Relaxed structures: F-43m InP(100) on Pnma CuSbS2(001)

4 cells of InP(100) on 3 of CuSbS2(001), with [010] along [100]; the film is strained by +2.7% and −4.0% in the plane and +0.9% along its normal. The learned potential PET-MAD placed the film on the substrate, for up to three pairs of terminations. DFT then relaxed up to 6 Å on each side of the interface, with the rest of the substrate held and the rest of the film rigid, and the same atoms of each slab alone.

The interface (24 Cu, 32 In, 32 P, 48 S and 24 Sb atoms), relaxed in r2SCAN+rVV10:
160
Lattice="0 6.0424 0 -11.3064 0 0 0 0 64" pbc="T T F"
Sb -10.359 4.495 6.673
Sb -6.59 4.495 6.673
Sb -2.821 4.495 6.673
S -10.359 0.781 7.052
S -6.591 0.781 7.052
S -2.822 0.781 7.052
Cu -8.473 1.495 8.12
Cu -4.704 1.495 8.12
Cu -0.935 1.495 8.12
S -8.476 3.757 8.249
S -4.707 3.757 8.249
S -0.938 3.757 8.249
S -8.484 0.765 10.285
S -4.715 0.765 10.285
S -0.946 0.765 10.285
Cu -8.481 4.528 10.384
Cu -4.712 4.528 10.384
Cu -0.943 4.528 10.384
S -10.364 3.774 11.443
S -6.595 3.774 11.443
S -2.827 3.774 11.443
Sb -10.364 1.37 11.927
Sb -6.595 1.37 11.927
Sb -2.827 1.37 11.927
Sb -8.48 4.672 13.76
Sb -4.711 4.672 13.76
Sb -0.942 4.672 13.76
S -8.48 2.269 14.244
S -4.711 2.269 14.244
S -0.942 2.269 14.244
Cu -10.364 1.515 15.328
Cu -6.595 1.515 15.328
Cu -2.827 1.515 15.328
S -10.364 5.284 15.414
S -6.595 5.284 15.414
S -2.827 5.284 15.414
S -10.364 2.263 17.481
S -6.595 2.263 17.481
S -2.827 2.263 17.481
Cu -10.364 4.536 17.567
Cu -6.595 4.536 17.567
Cu -2.827 4.536 17.567
S -8.48 5.29 18.65
S -4.711 5.29 18.65
S -0.942 5.29 18.65
Sb -8.48 1.651 19.135
Sb -4.711 1.651 19.135
Sb -0.942 1.651 19.135
Sb -10.364 4.391 20.968
Sb -6.595 4.391 20.968
Sb -2.827 4.391 20.968
S -10.364 0.752 21.452
S -6.595 0.752 21.452
S -2.827 0.752 21.452
Cu -8.48 1.506 22.535
Cu -4.711 1.506 22.535
Cu -0.942 1.506 22.535
S -8.48 3.78 22.622
S -4.711 3.78 22.622
S -0.942 3.78 22.622
S -8.48 0.758 24.688
S -4.711 0.758 24.688
S -0.942 0.758 24.688
Cu -8.48 4.527 24.774
Cu -4.711 4.527 24.774
Cu -0.942 4.527 24.774
S -10.364 3.774 25.858
S -6.595 3.774 25.858
S -2.827 3.774 25.858
Sb -10.364 1.37 26.342
Sb -6.595 1.37 26.342
Sb -2.827 1.37 26.342
Sb -8.48 4.672 28.175
Sb -4.711 4.672 28.175
Sb -0.942 4.672 28.175
S -8.48 2.269 28.66
S -4.711 2.269 28.66
S -0.942 2.269 28.66
Cu -2.826 1.509 29.705
Cu -10.369 1.514 29.757
Cu -6.593 1.523 29.773
S -10.348 5.287 29.806
S -6.606 5.285 29.834
S -2.827 5.286 29.835
S -2.796 2.309 31.822
S -10.337 2.269 31.882
S -6.565 2.301 31.898
Cu -10.221 4.521 31.95
Cu -6.672 4.556 32.016
Cu -2.771 4.562 32.018
S -4.713 5.322 32.947
S -0.83 5.334 32.913
S -8.49 5.197 33.239
Sb -4.672 1.721 33.39
Sb -0.886 1.742 33.416
Sb -8.373 1.519 33.832
In -0.363 4.846 35.42
In -5.55 4.949 35.372
P -9.978 3.203 36.113
P -7.232 0.537 36.169
P -1.869 0.577 36.233
P -4.06 3.234 36.265
In -8.699 4.9 37.629
In -0.218 1.892 37.711
In -5.757 2.003 37.727
In -3.002 4.964 37.844
P -10.056 0.397 39.174
P -1.557 3.426 39.248
P -7.248 3.465 39.181
P -4.449 0.441 39.253
In -8.651 1.93 40.7
In -2.998 1.93 40.7
In -5.825 4.951 40.7
In -0.172 4.951 40.7
P -7.238 0.419 42.184
P -1.585 0.419 42.184
P -10.065 3.44 42.184
P -4.412 3.44 42.184
In -5.825 1.93 43.669
In -0.172 1.93 43.669
In -8.651 4.951 43.669
In -2.998 4.951 43.669
P -10.065 0.419 45.154
P -4.412 0.419 45.154
P -7.238 3.44 45.154
P -1.585 3.44 45.154
In -8.651 1.93 46.639
In -2.998 1.93 46.639
In -5.825 4.951 46.639
In -0.172 4.951 46.639
P -7.238 0.419 48.124
P -1.585 0.419 48.124
P -10.065 3.44 48.124
P -4.412 3.44 48.124
In -5.825 1.93 49.609
In -0.172 1.93 49.609
In -8.651 4.951 49.609
In -2.998 4.951 49.609
P -10.065 0.419 51.094
P -4.412 0.419 51.094
P -7.238 3.44 51.094
P -1.585 3.44 51.094
In -8.651 1.93 52.579
In -2.998 1.93 52.579
In -5.825 4.951 52.579
In -0.172 4.951 52.579
P -7.255 0.412 54.056
P -1.602 0.412 54.056
P -10.045 3.448 54.056
P -4.392 3.448 54.056
In -5.826 1.934 55.52
In -0.173 1.934 55.52
In -8.655 4.957 55.591
In -3.002 4.957 55.591
P -10.307 0.229 57.122
P -4.654 0.229 57.122
P -6.992 3.647 57.12
P -1.339 3.647 57.12
In -8.645 1.935 57.352
In -2.992 1.935 57.352

The strained slab of F-43m InP(100) alone (32 In and 32 P atoms), relaxed in r2SCAN+rVV10:
64
Lattice="0 6.0424 0 -11.3064 0 0 0 0 34.56" pbc="T T F"
In -5.823 4.954 6.512
In -0.17 4.955 6.512
P -7.475 0.616 6.784
P -1.821 0.618 6.785
P -4.172 3.249 6.784
P -9.825 3.25 6.784
In -5.823 1.932 8.323
In -0.169 1.934 8.323
In -8.649 4.955 8.391
In -2.997 4.954 8.39
P -10.079 0.431 9.856
P -4.425 0.43 9.856
P -7.221 3.435 9.855
P -1.568 3.436 9.855
In -8.65 1.933 11.337
In -2.997 1.933 11.337
In -5.823 4.954 11.337
In -0.17 4.954 11.337
P -7.236 0.422 12.822
P -1.583 0.422 12.822
P -10.063 3.444 12.822
P -4.41 3.444 12.822
In -5.823 1.933 14.307
In -0.17 1.933 14.307
In -8.65 4.954 14.307
In -2.997 4.954 14.307
P -10.063 0.422 15.792
P -4.41 0.422 15.792
P -7.236 3.444 15.792
P -1.583 3.444 15.792
In -8.65 1.933 17.277
In -2.997 1.933 17.277
In -5.823 4.954 17.277
In -0.17 4.954 17.277
P -7.236 0.422 18.762
P -1.583 0.422 18.762
P -10.063 3.444 18.762
P -4.41 3.444 18.762
In -5.823 1.933 20.247
In -0.17 1.933 20.247
In -8.65 4.954 20.247
In -2.997 4.954 20.247
P -10.063 0.422 21.732
P -4.41 0.422 21.732
P -7.236 3.444 21.732
P -1.583 3.444 21.732
In -8.65 1.933 23.217
In -2.997 1.933 23.217
In -5.823 4.954 23.217
In -0.17 4.954 23.217
P -7.254 0.416 24.694
P -1.6 0.416 24.694
P -10.044 3.451 24.694
P -4.391 3.451 24.694
In -5.825 1.938 26.158
In -0.171 1.938 26.158
In -8.654 4.96 26.229
In -3.001 4.96 26.229
P -10.306 0.232 27.76
P -4.652 0.232 27.76
P -6.991 3.651 27.758
P -1.337 3.651 27.758
In -8.644 1.939 27.99
In -2.99 1.939 27.99

The interface (24 Cu, 32 In, 32 P, 48 S and 24 Sb atoms), relaxed in r2SCAN+rVV10:
160
Lattice="0 6.0424 0 -11.3064 0 0 0 0 64" pbc="T T F"
S -10.365 2.344 6.616
S -6.596 2.344 6.616
S -2.828 2.344 6.616
Cu -10.361 4.447 7.282
Cu -6.593 4.447 7.282
Cu -2.824 4.447 7.282
S -8.477 5.472 7.708
S -4.709 5.472 7.708
S -0.94 5.472 7.708
Sb -8.48 1.808 8.259
Sb -4.711 1.808 8.259
Sb -0.942 1.808 8.259
Sb -10.367 4.441 10.241
Sb -6.598 4.441 10.241
Sb -2.829 4.441 10.241
S -10.364 0.787 10.701
S -6.596 0.787 10.701
S -2.827 0.787 10.701
Cu -8.48 1.506 11.767
Cu -4.711 1.506 11.767
Cu -0.942 1.506 11.767
S -8.48 3.78 11.853
S -4.711 3.78 11.853
S -0.942 3.78 11.853
S -8.48 0.758 13.92
S -4.711 0.758 13.92
S -0.942 0.758 13.92
Cu -8.48 4.527 14.006
Cu -4.711 4.527 14.006
Cu -0.942 4.527 14.006
S -10.364 3.774 15.089
S -6.595 3.774 15.089
S -2.827 3.774 15.089
Sb -10.364 1.37 15.574
Sb -6.595 1.37 15.574
Sb -2.827 1.37 15.574
Sb -8.48 4.672 17.407
Sb -4.711 4.672 17.407
Sb -0.942 4.672 17.407
S -8.48 2.269 17.891
S -4.711 2.269 17.891
S -0.942 2.269 17.891
Cu -10.364 1.515 18.974
Cu -6.595 1.515 18.974
Cu -2.827 1.515 18.974
S -10.364 5.284 19.061
S -6.595 5.284 19.061
S -2.827 5.284 19.061
S -10.364 2.263 21.127
S -6.595 2.263 21.127
S -2.827 2.263 21.127
Cu -10.364 4.536 21.213
Cu -6.595 4.536 21.213
Cu -2.827 4.536 21.213
S -8.48 5.29 22.297
S -4.711 5.29 22.297
S -0.942 5.29 22.297
Sb -8.48 1.651 22.781
Sb -4.711 1.651 22.781
Sb -0.942 1.651 22.781
Sb -10.364 4.391 24.614
Sb -6.595 4.391 24.614
Sb -2.827 4.391 24.614
S -10.364 0.752 25.099
S -6.595 0.752 25.099
S -2.827 0.752 25.099
Cu -8.48 1.506 26.182
Cu -4.711 1.506 26.182
Cu -0.942 1.506 26.182
S -8.48 3.78 26.268
S -4.711 3.78 26.268
S -0.942 3.78 26.268
S -8.48 0.758 28.335
S -4.711 0.758 28.335
S -0.942 0.758 28.335
Cu -8.48 4.527 28.421
Cu -4.711 4.527 28.421
Cu -0.942 4.527 28.421
S -10.346 3.807 29.468
S -6.583 3.794 29.526
S -2.857 3.792 29.471
Sb -6.578 1.407 29.915
Sb -10.364 1.431 29.965
Sb -2.802 1.439 30.043
Sb -0.968 4.861 31.626
Sb -8.458 4.814 31.937
S -1.015 2.421 32.105
Sb -4.777 4.737 32.285
Cu -10.375 1.575 32.846
S -8.392 2.534 32.874
S -4.53 2.518 33.185
S -10.485 5.42 33.309
S -2.567 5.451 33.529
S -6.743 5.452 33.767
Cu -1.519 1.414 34.06
Cu -6.426 1.645 34.115
In -3.131 3.542 35.432
In -8.307 3.74 35.605
P -1.359 1.956 36.204
P -6.826 1.939 36.342
P -10.045 5.329 36.272
P -4.599 5.309 36.304
In -2.873 0.496 37.738
In -11.277 3.618 37.735
In -8.465 0.57 37.812
In -5.61 3.61 37.904
P -4.2 2.039 39.304
P -9.909 2.085 39.266
P -7.089 5.097 39.329
P -1.422 5.079 39.257
In -5.66 0.558 40.773
In -0.007 0.558 40.773
In -8.486 3.579 40.773
In -2.833 3.579 40.773
P -7.073 2.069 42.258
P -1.42 2.069 42.258
P -9.9 5.09 42.258
P -4.247 5.09 42.258
In -8.486 0.558 43.743
In -2.833 0.558 43.743
In -5.66 3.579 43.743
In -0.007 3.579 43.743
P -9.9 2.069 45.228
P -4.247 2.069 45.228
P -7.073 5.09 45.228
P -1.42 5.09 45.228
In -5.66 0.558 46.713
In -0.007 0.558 46.713
In -8.486 3.579 46.713
In -2.833 3.579 46.713
P -7.073 2.069 48.198
P -1.42 2.069 48.198
P -9.9 5.09 48.198
P -4.247 5.09 48.198
In -8.486 0.558 49.683
In -2.833 0.558 49.683
In -5.66 3.579 49.683
In -0.007 3.579 49.683
P -9.9 2.069 51.167
P -4.247 2.069 51.167
P -7.073 5.09 51.167
P -1.42 5.09 51.167
In -5.66 0.558 52.653
In -0.007 0.558 52.653
In -8.486 3.579 52.653
In -2.833 3.579 52.653
P -7.054 2.076 54.129
P -1.401 2.076 54.129
P -9.917 5.083 54.129
P -4.264 5.083 54.129
In -8.488 0.563 55.593
In -2.835 0.563 55.593
In -5.664 3.585 55.664
In -0.011 3.585 55.664
P -9.654 2.276 57.194
P -4.001 2.276 57.194
P -7.316 4.899 57.195
P -1.662 4.899 57.195
In -5.654 0.564 57.425
In -0.001 0.564 57.425

The interface (24 Cu, 32 In, 32 P, 48 S and 24 Sb atoms), relaxed in r2SCAN+rVV10:
160
Lattice="0 6.0424 0 -11.3064 0 0 0 0 67.2" pbc="T T F"
Sb -10.359 4.495 7.659
Sb -6.59 4.495 7.659
Sb -2.821 4.495 7.659
S -10.359 0.781 8.038
S -6.591 0.781 8.038
S -2.822 0.781 8.038
Cu -8.473 1.495 9.106
Cu -4.704 1.495 9.106
Cu -0.935 1.495 9.106
S -8.476 3.757 9.236
S -4.707 3.757 9.236
S -0.938 3.757 9.236
S -8.484 0.765 11.272
S -4.715 0.765 11.272
S -0.946 0.765 11.272
Cu -8.481 4.528 11.371
Cu -4.712 4.528 11.371
Cu -0.943 4.528 11.371
S -10.364 3.774 12.429
S -6.595 3.774 12.429
S -2.827 3.774 12.429
Sb -10.364 1.37 12.914
Sb -6.595 1.37 12.914
Sb -2.827 1.37 12.914
Sb -8.48 4.672 14.747
Sb -4.711 4.672 14.747
Sb -0.942 4.672 14.747
S -8.48 2.269 15.231
S -4.711 2.269 15.231
S -0.942 2.269 15.231
Cu -10.364 1.515 16.314
Cu -6.595 1.515 16.314
Cu -2.827 1.515 16.314
S -10.364 5.284 16.401
S -6.595 5.284 16.401
S -2.827 5.284 16.401
S -10.364 2.263 18.467
S -6.595 2.263 18.467
S -2.827 2.263 18.467
Cu -10.364 4.536 18.554
Cu -6.595 4.536 18.554
Cu -2.827 4.536 18.554
S -8.48 5.29 19.637
S -4.711 5.29 19.637
S -0.942 5.29 19.637
Sb -8.48 1.651 20.121
Sb -4.711 1.651 20.121
Sb -0.942 1.651 20.121
Sb -10.364 4.391 21.954
Sb -6.595 4.391 21.954
Sb -2.827 4.391 21.954
S -10.364 0.752 22.439
S -6.595 0.752 22.439
S -2.827 0.752 22.439
Cu -8.48 1.506 23.522
Cu -4.711 1.506 23.522
Cu -0.942 1.506 23.522
S -8.48 3.78 23.608
S -4.711 3.78 23.608
S -0.942 3.78 23.608
S -8.48 0.758 25.675
S -4.711 0.758 25.675
S -0.942 0.758 25.675
Cu -8.48 4.527 25.761
Cu -4.711 4.527 25.761
Cu -0.942 4.527 25.761
S -10.364 3.774 26.845
S -6.595 3.774 26.845
S -2.827 3.774 26.845
Sb -10.364 1.37 27.329
Sb -6.595 1.37 27.329
Sb -2.827 1.37 27.329
Sb -8.48 4.672 29.162
Sb -4.711 4.672 29.162
Sb -0.942 4.672 29.162
S -8.48 2.269 29.646
S -4.711 2.269 29.646
S -0.942 2.269 29.646
Cu -10.355 1.546 30.71
Cu -2.817 1.519 30.791
Cu -6.605 1.578 30.786
S -10.391 5.319 30.767
S -6.592 5.331 30.79
S -2.802 5.263 30.844
S -10.515 2.247 32.828
Cu -10.609 4.493 32.839
Cu -2.684 4.415 32.946
Cu -6.657 4.487 32.865
S -2.808 2.149 33.022
S -6.649 2.245 32.969
S -8.631 5.261 33.718
S -4.707 5.113 33.842
S -0.926 5.084 34.274
Sb -8.683 1.76 34.352
Sb -4.655 1.621 34.719
Sb -1.316 1.374 34.934
P -4.346 4.171 35.723
P -8.633 4.504 35.698
In -11.003 3.799 36.676
In -3.092 0.139 37.006
In -6.293 3.105 37.11
In -8.025 0.664 37.204
P -9.99 1.925 38.331
P -4.299 1.893 38.445
P -1.365 4.869 38.359
P -7.085 4.898 38.725
In 0.001 0.374 39.913
In -2.811 3.362 39.915
In -5.584 0.394 40.028
In -8.59 3.317 39.989
P -7.077 1.859 41.452
P -1.423 1.859 41.452
P -9.903 4.881 41.452
P -4.25 4.881 41.452
In -8.49 0.349 42.937
In -2.837 0.349 42.937
In -5.663 3.37 42.937
In -0.01 3.37 42.937
P -9.903 1.859 44.422
P -4.25 1.859 44.422
P -7.077 4.881 44.422
P -1.423 4.881 44.422
In -5.663 0.349 45.907
In -0.01 0.349 45.907
In -8.49 3.37 45.907
In -2.837 3.37 45.907
P -7.077 1.859 47.392
P -1.423 1.859 47.392
P -9.903 4.881 47.392
P -4.25 4.881 47.392
In -8.49 0.349 48.877
In -2.837 0.349 48.877
In -5.663 3.37 48.877
In -0.01 3.37 48.877
P -9.903 1.859 50.362
P -4.25 1.859 50.362
P -7.077 4.881 50.362
P -1.423 4.881 50.362
In -5.663 0.349 51.847
In -0.01 0.349 51.847
In -8.49 3.37 51.847
In -2.837 3.37 51.847
P -7.077 1.859 53.332
P -1.423 1.859 53.332
P -9.903 4.881 53.332
P -4.25 4.881 53.332
In -8.501 0.329 54.816
In -2.848 0.329 54.816
In -5.66 3.398 54.814
In -0.007 3.398 54.814
P -9.904 1.866 56.293
P -4.251 1.866 56.293
P -7.075 4.887 56.351
P -1.422 4.887 56.351
In -5.985 0.694 57.744
In -0.332 0.694 57.744
In -8.167 3.044 57.743
In -2.514 3.044 57.743
P -7.108 1.84 59.571
P -1.454 1.84 59.571

The strained slab of F-43m InP(100) alone (32 In and 32 P atoms), relaxed in r2SCAN+rVV10:
64
Lattice="0 6.0424 0 -11.3064 0 0 0 0 38.4" pbc="T T F"
P -9.054 4.632 7.142
P -4.452 3.129 8.072
In -7.096 3.11 8.15
In -8.193 0.513 8.663
In -10.655 3.789 8.836
In -3.618 5.428 9.023
P -4.188 1.823 9.871
P -1.356 4.816 10.081
P -9.915 1.781 10.171
P -7.056 4.838 10.211
In -0.038 0.326 11.643
In -5.703 0.358 11.619
In -2.769 3.274 11.59
In -8.492 3.346 11.654
P -7.071 1.833 13.122
P -1.418 1.833 13.122
P -9.898 4.854 13.122
P -4.245 4.854 13.122
In -8.485 0.322 14.607
In -2.831 0.322 14.607
In -5.658 3.344 14.607
In -0.005 3.344 14.607
P -9.898 1.833 16.092
P -4.245 1.833 16.092
P -7.071 4.854 16.092
P -1.418 4.854 16.092
In -5.658 0.322 17.577
In -0.005 0.322 17.577
In -8.485 3.344 17.577
In -2.831 3.344 17.577
P -7.071 1.833 19.062
P -1.418 1.833 19.062
P -9.898 4.854 19.062
P -4.245 4.854 19.062
In -8.485 0.322 20.547
In -2.831 0.322 20.547
In -5.658 3.344 20.547
In -0.005 3.344 20.547
P -9.898 1.833 22.032
P -4.245 1.833 22.032
P -7.071 4.854 22.032
P -1.418 4.854 22.032
In -5.658 0.322 23.517
In -0.005 0.322 23.517
In -8.485 3.344 23.517
In -2.831 3.344 23.517
P -7.071 1.833 25.002
P -1.418 1.833 25.002
P -9.898 4.854 25.002
P -4.245 4.854 25.002
In -8.496 0.303 26.486
In -2.843 0.303 26.486
In -5.655 3.371 26.485
In -0.002 3.371 26.485
P -9.899 1.839 27.963
P -4.245 1.839 27.963
P -7.07 4.86 28.021
P -1.417 4.86 28.021
In -5.98 0.667 29.414
In -0.327 0.667 29.414
In -8.162 3.018 29.413
In -2.508 3.018 29.413
P -7.102 1.814 31.242
P -1.449 1.814 31.242
